Relaxed structures from a DFT study of Si2Cl6 adsorbed on Ni/Si-terminated NiSi(111) precovered with 2.6 Si per nm²

They can include metastable forms and reference structures, such as a clean host or a free molecule. Learned potentials proposed many of the starting structures, and made any amorphous part.

A slab (Cl6Ni42Si53), relaxed in rev-vdW-DF2 with the first 51 atoms held:
101
Lattice="12.2077 0 0 -3.6401 9.4845 0 0 0 27.5" pbc="T T F"
Si 10.925 0.632 6
Si 5.643 3.794 6
Si 0.36 6.955 6
Ni 10.224 2.833 6.214
Ni 4.942 5.995 6.214
Ni -0.341 9.156 6.214
Si 5.426 0.475 6.349
Si 0.144 3.637 6.349
Si 7.069 6.798 6.349
Si 1.746 1.488 6.425
Si 8.671 4.65 6.425
Si 3.389 7.811 6.425
Ni 3.874 2.291 6.56
Ni -1.409 5.453 6.56
Ni 5.516 8.614 6.56
Si 8.455 1.331 6.774
Si 3.172 4.492 6.774
Si -2.11 7.654 6.774
Ni 6.365 2.25 7.511
Ni 1.083 5.412 7.511
Ni 8.008 8.573 7.511
Ni -0.119 1.743 7.78
Ni 6.806 4.905 7.78
Ni 1.523 8.066 7.78
Si 9.998 2.662 8.517
Si 4.716 5.824 8.517
Si -0.567 8.985 8.517
Ni 2.372 1.702 8.731
Ni 9.297 4.863 8.731
Ni 4.015 8.025 8.731
Si 6.102 0.357 8.942
Si 4.499 2.505 8.866
Si 0.82 3.518 8.942
Si -0.783 5.667 8.866
Si 7.745 6.68 8.942
Si 6.142 8.828 8.866
Ni 8.229 1.16 9.077
Ni 2.947 4.321 9.077
Ni -2.336 7.483 9.077
Si 0.603 0.2 9.291
Si 7.528 3.361 9.291
Si 2.246 6.522 9.291
Ni 10.721 1.119 10.028
Ni 5.438 4.28 10.028
Ni 0.156 7.441 10.028
Ni 4.236 0.612 10.296
Ni -1.046 3.773 10.296
Ni 5.879 6.934 10.296
Si 2.147 1.531 11.033
Si 9.072 4.692 11.033
Si 3.789 7.854 11.033
Ni 6.741 0.563 11.23
Ni 1.459 3.725 11.229
Ni 8.385 6.887 11.228
Si 8.873 1.349 11.428
Si 5.19 2.381 11.435
Si 3.59 4.515 11.424
Si -0.093 5.543 11.437
Si -1.69 7.674 11.433
Si 6.832 8.703 11.436
Ni 0.386 0.016 11.608
Ni 7.312 3.18 11.607
Ni 2.029 6.342 11.611
Si -0.31 2.228 11.794
Si 6.615 5.391 11.791
Si 1.331 8.554 11.796
Ni 9.788 3.144 12.547
Ni 4.504 6.309 12.553
Ni -0.782 9.472 12.558
Ni 3.332 2.549 12.808
Ni -1.95 5.708 12.81
Ni 4.974 8.871 12.811
Si 6.561 0.326 13.555
Si 1.273 3.484 13.55
Si 8.197 6.643 13.55
Ni 5.728 2.454 13.72
Ni 0.444 5.612 13.723
Ni 7.366 8.774 13.722
Si 9.6 1.179 14.017
Ni -0.431 1.799 13.993
Si 7.887 2.919 13.986
Si 4.321 4.338 14.004
Ni 6.491 4.963 13.988
Si 2.603 6.069 13.993
Si -0.962 7.497 14.028
Ni 1.212 8.124 13.994
Si -2.684 9.219 13.994
Si 4.205 0.85 14.34
Si -1.085 4.008 14.338
Si 5.84 7.174 14.343
Si 2.03 1.656 14.875
Si 8.956 4.838 14.906
Si 3.669 7.99 14.9
Cl 7.684 1.675 17.348
Cl 3.501 3.97 17.459
Cl 6.535 5.279 17.992
Cl 4.711 0.369 18.128
Si 6.116 1.758 18.668
Si 5.16 3.918 18.667
Cl 6.815 1.331 20.545
Cl 4.592 4.405 20.573

A slab (Cl6Ni42Si53), relaxed in rev-vdW-DF2 with the first 51 atoms held:
101
Lattice="12.2077 0 0 -3.6401 9.4845 0 0 0 27.5" pbc="T T F"
Si 10.925 0.632 6
Si 5.643 3.794 6
Si 0.36 6.955 6
Ni 10.224 2.833 6.214
Ni 4.942 5.995 6.214
Ni -0.341 9.156 6.214
Si 5.426 0.475 6.349
Si 0.144 3.637 6.349
Si 7.069 6.798 6.349
Si 1.746 1.488 6.425
Si 8.671 4.65 6.425
Si 3.389 7.811 6.425
Ni 3.874 2.291 6.56
Ni -1.409 5.453 6.56
Ni 5.516 8.614 6.56
Si 8.455 1.331 6.774
Si 3.172 4.492 6.774
Si -2.11 7.654 6.774
Ni 6.365 2.25 7.511
Ni 1.083 5.412 7.511
Ni 8.008 8.573 7.511
Ni -0.119 1.743 7.78
Ni 6.806 4.905 7.78
Ni 1.523 8.066 7.78
Si 9.998 2.662 8.517
Si 4.716 5.824 8.517
Si -0.567 8.985 8.517
Ni 2.372 1.702 8.731
Ni 9.297 4.863 8.731
Ni 4.015 8.025 8.731
Si 6.102 0.357 8.942
Si 4.499 2.505 8.866
Si 0.82 3.518 8.942
Si -0.783 5.667 8.866
Si 7.745 6.68 8.942
Si 6.142 8.828 8.866
Ni 8.229 1.16 9.077
Ni 2.947 4.321 9.077
Ni -2.336 7.483 9.077
Si 0.603 0.2 9.291
Si 7.528 3.361 9.291
Si 2.246 6.522 9.291
Ni 10.721 1.119 10.028
Ni 5.438 4.28 10.028
Ni 0.156 7.441 10.028
Ni 4.236 0.612 10.296
Ni -1.046 3.773 10.296
Ni 5.879 6.934 10.296
Si 2.147 1.531 11.033
Si 9.072 4.692 11.033
Si 3.789 7.854 11.033
Ni 6.741 0.564 11.229
Ni 1.46 3.725 11.228
Ni 8.384 6.886 11.23
Si 8.872 1.353 11.424
Si 5.189 2.381 11.437
Si 3.592 4.513 11.433
Si -0.094 5.542 11.437
Si -1.692 7.672 11.429
Si 6.832 8.704 11.435
Ni 0.387 0.019 11.607
Ni 7.311 3.181 11.61
Ni 2.029 6.34 11.608
Si -0.309 2.23 11.791
Si 6.613 5.393 11.797
Si 1.333 8.551 11.794
Ni -0.777 9.467 12.547
Ni 9.787 3.148 12.553
Ni 4.501 6.311 12.559
Ni 3.332 2.548 12.81
Ni -1.951 5.71 12.811
Ni 4.974 8.873 12.808
Si 6.556 0.324 13.55
Si 1.272 3.483 13.551
Si 8.203 6.649 13.555
Ni 5.726 2.452 13.723
Ni 0.441 5.614 13.722
Ni 7.37 8.778 13.72
Si 9.603 1.177 14.003
Ni -0.435 1.803 13.988
Si 7.885 2.91 13.992
Si 4.32 4.336 14.028
Ni 6.494 4.964 13.995
Si 2.599 6.06 13.994
Si -0.966 7.503 14.018
Ni 1.211 8.123 13.993
Si -2.678 9.244 13.984
Si 4.197 0.848 14.338
Si -1.086 4.014 14.342
Si 5.847 7.175 14.341
Si 2.03 1.678 14.906
Si 8.951 4.831 14.902
Si 3.672 7.982 14.877
Cl -2.925 8.061 17.345
Cl 8.771 0.911 17.458
Cl -0.394 2.203 17.987
Cl 6.305 6.789 18.169
Si 10.429 0.854 18.667
Si 7.728 8.172 18.68
Cl 9.863 1.356 20.569
Cl 8.444 7.761 20.554

A slab (Cl6Ni42Si53), relaxed in rev-vdW-DF2 with the first 51 atoms held:
101
Lattice="12.2077 0 0 -3.6401 9.4845 0 0 0 27.5" pbc="T T F"
Si 10.925 0.632 6
Si 5.643 3.794 6
Si 0.36 6.955 6
Ni 10.224 2.833 6.214
Ni 4.942 5.995 6.214
Ni -0.341 9.156 6.214
Si 5.426 0.475 6.349
Si 0.144 3.637 6.349
Si 7.069 6.798 6.349
Si 1.746 1.488 6.425
Si 8.671 4.65 6.425
Si 3.389 7.811 6.425
Ni 3.874 2.291 6.56
Ni -1.409 5.453 6.56
Ni 5.516 8.614 6.56
Si 8.455 1.331 6.774
Si 3.172 4.492 6.774
Si -2.11 7.654 6.774
Ni 6.365 2.25 7.511
Ni 1.083 5.412 7.511
Ni 8.008 8.573 7.511
Ni -0.119 1.743 7.78
Ni 6.806 4.905 7.78
Ni 1.523 8.066 7.78
Si 9.998 2.662 8.517
Si 4.716 5.824 8.517
Si -0.567 8.985 8.517
Ni 2.372 1.702 8.731
Ni 9.297 4.863 8.731
Ni 4.015 8.025 8.731
Si 6.102 0.357 8.942
Si 4.499 2.505 8.866
Si 0.82 3.518 8.942
Si -0.783 5.667 8.866
Si 7.745 6.68 8.942
Si 6.142 8.828 8.866
Ni 8.229 1.16 9.077
Ni 2.947 4.321 9.077
Ni -2.336 7.483 9.077
Si 0.603 0.2 9.291
Si 7.528 3.361 9.291
Si 2.246 6.522 9.291
Ni 10.721 1.119 10.028
Ni 5.438 4.28 10.028
Ni 0.156 7.441 10.028
Ni 4.236 0.612 10.296
Ni -1.046 3.773 10.296
Ni 5.879 6.934 10.296
Si 2.147 1.531 11.033
Si 9.072 4.692 11.033
Si 3.789 7.854 11.033
Ni 6.743 0.564 11.228
Ni 1.459 3.725 11.23
Ni 8.382 6.887 11.226
Si 8.875 1.354 11.434
Si 5.188 2.38 11.437
Si 3.591 4.511 11.432
Si -0.092 5.542 11.435
Si -1.695 7.671 11.422
Si 6.831 8.705 11.437
Ni 0.386 0.019 11.607
Ni 7.311 3.179 11.608
Ni 2.031 6.341 11.607
Si -0.313 2.231 11.797
Si 6.613 5.391 11.797
Si 1.335 8.552 11.791
Ni -0.774 9.463 12.538
Ni 9.78 3.153 12.564
Ni 4.503 6.308 12.553
Ni 3.33 2.548 12.811
Ni -1.951 5.715 12.808
Ni 4.974 8.872 12.81
Si 8.198 6.653 13.544
Si 6.548 0.321 13.551
Si 1.279 3.488 13.555
Ni 5.719 2.452 13.724
Ni 0.443 5.619 13.716
Ni 7.371 8.779 13.723
Si 9.603 1.174 14.03
Ni -0.433 1.806 13.997
Si 7.876 2.888 13.995
Si 4.316 4.342 14.026
Ni 6.495 4.964 13.998
Si 2.604 6.08 13.993
Si -0.967 7.506 14.008
Ni 1.205 8.128 13.988
Si -2.674 9.254 13.979
Si 4.184 0.852 14.336
Si -1.077 4.013 14.344
Si 5.842 7.175 14.341
Si 2.019 1.689 14.931
Si 8.955 4.813 14.851
Si 3.673 8 14.903
Cl -2.604 7.615 17.33
Cl 1.088 4.974 17.366
Cl 1.223 8.26 17.997
Si 0.54 6.452 18.677
Cl 9.647 4.636 18.848
Si -1.799 6.535 18.879
Cl 1.355 6.048 20.511
Cl -2.287 7.451 20.644

A slab (Cl6Ni42Si53), relaxed in rev-vdW-DF2 with the first 51 atoms held:
101
Lattice="12.2077 0 0 -3.6401 9.4845 0 0 0 27.5" pbc="T T F"
Si 10.925 0.632 6
Si 5.643 3.794 6
Si 0.36 6.955 6
Ni 10.224 2.833 6.214
Ni 4.942 5.995 6.214
Ni -0.341 9.156 6.214
Si 5.426 0.475 6.349
Si 0.144 3.637 6.349
Si 7.069 6.798 6.349
Si 1.746 1.488 6.425
Si 8.671 4.65 6.425
Si 3.389 7.811 6.425
Ni 3.874 2.291 6.56
Ni -1.409 5.453 6.56
Ni 5.516 8.614 6.56
Si 8.455 1.331 6.774
Si 3.172 4.492 6.774
Si -2.11 7.654 6.774
Ni 6.365 2.25 7.511
Ni 1.083 5.412 7.511
Ni 8.008 8.573 7.511
Ni -0.119 1.743 7.78
Ni 6.806 4.905 7.78
Ni 1.523 8.066 7.78
Si 9.998 2.662 8.517
Si 4.716 5.824 8.517
Si -0.567 8.985 8.517
Ni 2.372 1.702 8.731
Ni 9.297 4.863 8.731
Ni 4.015 8.025 8.731
Si 6.102 0.357 8.942
Si 4.499 2.505 8.866
Si 0.82 3.518 8.942
Si -0.783 5.667 8.866
Si 7.745 6.68 8.942
Si 6.142 8.828 8.866
Ni 8.229 1.16 9.077
Ni 2.947 4.321 9.077
Ni -2.336 7.483 9.077
Si 0.603 0.2 9.291
Si 7.528 3.361 9.291
Si 2.246 6.522 9.291
Ni 10.721 1.119 10.028
Ni 5.438 4.28 10.028
Ni 0.156 7.441 10.028
Ni 4.236 0.612 10.296
Ni -1.046 3.773 10.296
Ni 5.879 6.934 10.296
Si 2.147 1.531 11.033
Si 9.072 4.692 11.033
Si 3.789 7.854 11.033
Ni 6.743 0.564 11.229
Ni 1.458 3.725 11.229
Ni 8.383 6.887 11.229
Si 8.875 1.352 11.433
Si 5.189 2.38 11.437
Si 3.59 4.51 11.429
Si -0.093 5.542 11.435
Si -1.693 7.676 11.423
Si 6.831 8.704 11.437
Ni 0.386 0.019 11.61
Ni 7.311 3.178 11.608
Ni 2.029 6.342 11.607
Si -0.312 2.231 11.797
Si 6.615 5.39 11.794
Si 1.333 8.553 11.791
Ni 4.505 6.305 12.547
Ni 9.783 3.15 12.56
Ni -0.778 9.47 12.551
Ni 3.331 2.549 12.81
Ni -1.951 5.712 12.808
Ni 4.974 8.871 12.81
Si 6.553 0.321 13.552
Si 1.278 3.489 13.554
Si 8.197 6.648 13.55
Ni 5.723 2.452 13.722
Ni 0.444 5.617 13.719
Ni 7.368 8.776 13.724
Si 9.602 1.175 14.028
Ni -0.431 1.804 13.996
Si 7.88 2.897 13.994
Si 4.316 4.342 14.021
Ni 6.493 4.962 13.993
Si 2.605 6.084 13.985
Si -0.963 7.501 14.002
Ni 1.207 8.127 13.988
Si -2.68 9.235 13.99
Si 4.195 0.853 14.341
Si -1.077 4.014 14.343
Si 5.838 7.171 14.338
Si 2.024 1.671 14.904
Si 8.955 4.819 14.872
Si 3.671 8.002 14.91
Cl 2.205 4.858 17.345
Cl -1.889 7.248 17.433
Cl 1.163 8.512 17.981
Cl -0.772 3.634 18.24
Si 0.673 5.011 18.701
Si -0.243 7.185 18.66
Cl 1.411 4.631 20.572
Cl -0.825 7.711 20.551

A slab (Cl6Ni42Si53), relaxed in rev-vdW-DF2 with the first 51 atoms held:
101
Lattice="12.2077 0 0 -3.6401 9.4845 0 0 0 27.5" pbc="T T F"
Si 10.925 0.632 6
Si 5.643 3.794 6
Si 0.36 6.955 6
Ni 10.224 2.833 6.214
Ni 4.942 5.995 6.214
Ni -0.341 9.156 6.214
Si 5.426 0.475 6.349
Si 0.144 3.637 6.349
Si 7.069 6.798 6.349
Si 1.746 1.488 6.425
Si 8.671 4.65 6.425
Si 3.389 7.811 6.425
Ni 3.874 2.291 6.56
Ni -1.409 5.453 6.56
Ni 5.516 8.614 6.56
Si 8.455 1.331 6.774
Si 3.172 4.492 6.774
Si -2.11 7.654 6.774
Ni 6.365 2.25 7.511
Ni 1.083 5.412 7.511
Ni 8.008 8.573 7.511
Ni -0.119 1.743 7.78
Ni 6.806 4.905 7.78
Ni 1.523 8.066 7.78
Si 9.998 2.662 8.517
Si 4.716 5.824 8.517
Si -0.567 8.985 8.517
Ni 2.372 1.702 8.731
Ni 9.297 4.863 8.731
Ni 4.015 8.025 8.731
Si 6.102 0.357 8.942
Si 4.499 2.505 8.866
Si 0.82 3.518 8.942
Si -0.783 5.667 8.866
Si 7.745 6.68 8.942
Si 6.142 8.828 8.866
Ni 8.229 1.16 9.077
Ni 2.947 4.321 9.077
Ni -2.336 7.483 9.077
Si 0.603 0.2 9.291
Si 7.528 3.361 9.291
Si 2.246 6.522 9.291
Ni 10.721 1.119 10.028
Ni 5.438 4.28 10.028
Ni 0.156 7.441 10.028
Ni 4.236 0.612 10.296
Ni -1.046 3.773 10.296
Ni 5.879 6.934 10.296
Si 2.147 1.531 11.033
Si 9.072 4.692 11.033
Si 3.789 7.854 11.033
Ni 6.743 0.564 11.229
Ni 1.459 3.724 11.232
Ni 8.382 6.886 11.223
Si 8.876 1.355 11.435
Si 5.188 2.38 11.436
Si 3.591 4.511 11.432
Si -0.092 5.541 11.435
Si -1.695 7.668 11.421
Si 6.831 8.705 11.438
Ni 0.386 0.019 11.607
Ni 7.311 3.179 11.608
Ni 2.031 6.34 11.607
Si -0.314 2.231 11.798
Si 6.613 5.391 11.797
Si 1.337 8.551 11.789
Ni -0.773 9.459 12.532
Ni 9.78 3.155 12.568
Ni 4.503 6.308 12.553
Ni 3.329 2.547 12.81
Ni -1.949 5.714 12.809
Ni 4.976 8.871 12.81
Si 8.199 6.653 13.54
Si 6.547 0.317 13.552
Si 1.281 3.486 13.558
Ni 5.717 2.45 13.723
Ni 0.445 5.617 13.717
Ni 7.374 8.778 13.723
Si 9.605 1.171 14.032
Ni -0.432 1.805 13.998
Si 7.875 2.877 13.994
Si 4.318 4.341 14.025
Ni 6.499 4.962 13.997
Si 2.605 6.079 13.994
Si -0.968 7.505 14.009
Ni 1.204 8.126 13.985
Si -2.67 9.258 13.98
Si 4.178 0.851 14.328
Si -1.072 4.012 14.348
Si 5.845 7.173 14.341
Si 8.957 4.802 14.835
Si 2.018 1.692 14.943
Si 3.676 7.998 14.904
Cl -2.714 7.52 17.316
Cl 1.084 4.968 17.42
Cl 1.088 8.287 17.884
Si 0.481 6.488 18.657
Cl 9.66 4.554 18.861
Si -1.86 6.484 18.87
Cl 1.32 6.215 20.505
Cl -2.376 7.394 20.629
